Relaxed crystal structures

InVO4 (Cmcm), relaxed in r2SCAN:
{"group": "Cmcm", "cell": {"a": 5.746, "b": 8.524, "c": 6.643}, "sites": [["In", "4a", 0, 0, 0], ["V", "4c", 0, 0.3598, 0.25], ["O", "8g", 0.2569, 0.4751, 0.25], ["O", "8f", 0, 0.248, 0.0457]]}

TaVO5 (Pnma), relaxed in r2SCAN:
{"group": "Pnma", "cell": {"a": 11.895, "b": 5.55, "c": 6.974}, "sites": [["Ta", "4c", 0.0586, 0.25, 0.3427], ["V", "4c", 0.3456, 0.25, 0.5299], ["O", "4b", 0, 0, 0.5], ["O", "8d", 0.1237, -0.0005, 0.158], ["O", "4c", 0.2046, 0.25, 0.4725], ["O", "4c", 0.423, 0.25, 0.3229]]}

NbVO5 (Pnma), relaxed in r2SCAN:
{"group": "Pnma", "cell": {"a": 11.901, "b": 5.557, "c": 6.984}, "sites": [["Nb", "4c", 0.0589, 0.25, 0.3436], ["V", "4c", 0.346, 0.25, 0.5295], ["O", "4b", 0, 0, 0.5], ["O", "8d", 0.1237, -0.0012, 0.1575], ["O", "4c", 0.2045, 0.25, 0.4715], ["O", "4c", 0.4235, 0.25, 0.3227]]}

Cu3VO4 (I-42m), relaxed in r2SCAN:
{"group": "I-42m", "cell": {"a": 4.535, "c": 8.926}, "sites": [["V", "2a", 0, 0, 0], ["Cu", "2b", 0, 0, 0.5], ["Cu", "4d", 0, 0.5, 0.25], ["O", "8i", 0.2242, 0.2242, 0.1135]]}

Cu3VO4 (C2/c), relaxed in r2SCAN:
{"group": "C2/c", "cell": {"a": 9.634, "b": 4.47, "c": 9.63, "beta": 118.05}, "sites": [["Cu", "4a", 0, 0, 0], ["Cu", "8f", 0.2296, 0.4581, 0.0883], ["V", "4e", 0, 0.5363, 0.25], ["O", "8f", 0.0875, 0.3023, 0.4156], ["O", "8f", 0.1367, 0.2451, 0.7266]]}

TiV2O7 (C2/m), relaxed in r2SCAN:
{"group": "C2/m", "cell": {"a": 19.299, "b": 3.631, "c": 11.771, "beta": 119.6}, "sites": [["Ti", "2a", 0, 0, 0], ["Ti", "4i", 0.3019, 0, 0.3848], ["V", "4i", 0.1966, 0, 0.0338], ["V", "4i", 0.1089, 0, 0.3607], ["V", "4i", 0.9216, 0, 0.3511], ["O", "2b", 0, 0.5, 0], ["O", "4i", 0.7104, 0, 0.0052], ["O", "4i", 0.6228, 0, 0.4129], ["O", "4i", 0.4073, 0, 0.3802], ["O", "4i", 0.8304, 0, 0.4047], ["O", "4i", 0.0551, 0, 0.2029], ["O", "4i", 0.1036, 0, 0.0078], ["O", "4i", 0.8751, 0, 0.1949], ["O", "4i", 0.2489, 0, 0.1967], ["O", "4i", 0.2076, 0, 0.3871], ["O", "4i", 0.0213, 0, 0.4018]]}
